Relaxed structures: Im-3m W(110) on R-3m Sb2Te3(0001)

7 cells of W(110) on 3 of Sb2Te3(0001), with [1-10] along [1-210]; the film is strained by +0.6% and −4.2% in the plane and +1.6% along its normal. The learned potential PET-MAD placed the film on the substrate, for up to three pairs of terminations. DFT then relaxed up to 6 Å on each side of the interface, with the rest of the substrate held and the rest of the film rigid, and the same atoms of each slab alone.

The interface (Sb18Te27W42), relaxed in r2SCAN+rVV10:
87
Lattice="4.2821 0 0 -2.141 11.1251 0 0 0 57.6" pbc="T T F"
Te 0.005 0 7.193
Te 2.146 3.709 7.193
Te 0.005 7.417 7.193
Sb 2.145 1.239 8.885
Sb 0.004 4.948 8.885
Sb 2.145 8.656 8.885
Te 0.002 2.474 10.857
Te 2.143 6.183 10.857
Te 0.002 9.891 10.857
Sb 0 0 12.824
Sb 2.141 3.708 12.824
Sb 0 7.417 12.824
Te 2.141 1.236 14.525
Te 0 4.944 14.525
Te 2.141 8.653 14.525
Te 0 2.472 17.554
Te 2.141 6.181 17.554
Te 0 9.889 17.554
Sb 0 0 19.256
Sb 2.141 3.708 19.256
Sb 0 7.417 19.256
Te 2.141 1.236 21.229
Te 0 4.944 21.229
Te 2.141 8.653 21.229
Sb 0 2.472 23.203
Sb 2.141 6.181 23.203
Sb 0 9.889 23.203
Te 0 0 24.904
Te 2.141 3.708 24.904
Te 0 7.417 24.904
Te 2.141 1.236 27.933
Te 0 4.944 27.933
Te 2.141 8.653 27.933
Sb 0 2.472 29.634
Sb 2.141 6.181 29.634
Sb 0 9.889 29.634
Te 2.072 3.726 31.526
Te 0 7.421 31.457
Te -2.105 11.077 31.973
Sb 2.175 1.551 33.263
Sb 0.587 6.741 34.321
Sb 2.737 4.886 34.57
Te 0.419 0.077 36.993
Te 0.46 3.524 37.06
Te 2.589 7.763 37.067
W 2.572 0.08 39.089
W 0.43 1.68 39.193
W 2.579 3.283 39.167
W 0.43 7.999 39.166
W -1.709 9.609 39.203
W 0.433 4.88 39.345
W 2.574 6.402 39.347
W 0.43 0.079 41.439
W 2.571 1.663 41.406
W 0.43 9.623 41.41
W 0.43 3.264 41.481
W 2.572 4.818 41.53
W 0.43 6.465 41.529
W 2.572 8.02 41.482
W 2.571 0.079 43.723
W 0.43 1.66 43.723
W 2.571 3.248 43.741
W 0.43 8.035 43.741
W -1.712 9.624 43.725
W 0.429 4.84 43.761
W 2.572 6.443 43.761
W 0.43 0.079 46.012
W 2.571 1.669 46.012
W 0.43 3.258 46.012
W 2.571 4.847 46.012
W 0.43 6.436 46.012
W 2.571 8.026 46.012
W 0.43 9.615 46.012
W 2.571 0.077 48.271
W 0.43 1.667 48.271
W 2.571 3.256 48.271
W 0.43 4.845 48.271
W 2.571 6.435 48.271
W 0.43 8.024 48.271
W -1.712 9.613 48.271
W 0.428 0.077 50.457
W 2.569 1.666 50.457
W 0.428 3.255 50.457
W 2.569 4.845 50.457
W 0.428 6.434 50.457
W 2.569 8.023 50.457
W 0.428 9.613 50.457

The strained slab of Im-3m W(110) alone (W42), relaxed in r2SCAN+rVV10:
42
Lattice="4.2821 0 0 -2.141 11.1251 0 0 0 25.6" pbc="T T F"
W 2.555 0.081 7.155
W 0.414 1.67 7.155
W 2.555 3.259 7.155
W 0.414 4.848 7.155
W 2.555 6.438 7.155
W 0.414 8.027 7.155
W -1.727 9.617 7.155
W 0.414 0.082 9.379
W 2.555 1.672 9.379
W 0.414 3.261 9.379
W 2.555 4.85 9.379
W 0.414 6.44 9.379
W 2.555 8.029 9.379
W 0.414 9.618 9.379
W 2.555 0.083 11.661
W 0.414 1.672 11.661
W 2.555 3.261 11.661
W 0.414 4.851 11.661
W 2.555 6.44 11.661
W 0.414 8.029 11.661
W -1.727 9.618 11.661
W 0.414 0.084 13.935
W 2.555 1.673 13.935
W 0.414 3.262 13.935
W 2.555 4.851 13.935
W 0.414 6.441 13.935
W 2.555 8.03 13.935
W 0.414 9.619 13.935
W 2.555 0.082 16.194
W 0.414 1.671 16.194
W 2.555 3.26 16.194
W 0.414 4.85 16.194
W 2.555 6.439 16.194
W 0.414 8.028 16.194
W -1.727 9.618 16.194
W 0.412 0.081 18.38
W 2.554 1.67 18.38
W 0.413 3.26 18.38
W 2.553 4.849 18.38
W 0.412 6.438 18.38
W 2.554 8.027 18.38
W 0.412 9.617 18.38
